Relaxed crystal structures

In3Ge2Se6 (P312), no spin, relaxed in HSE06+D3:
{"group": "P312", "cell": {"a": 6.665, "c": 7.989}, "sites": [["In", "1c", "1/3", "2/3", 0], ["In", "1e", "2/3", "1/3", 0], ["In", "1d", "1/3", "2/3", 0.5], ["Ge", "2g", 0, 0, 0.1494], ["Se", "6l", 0.3349, -0.0088, 0.2282]]}
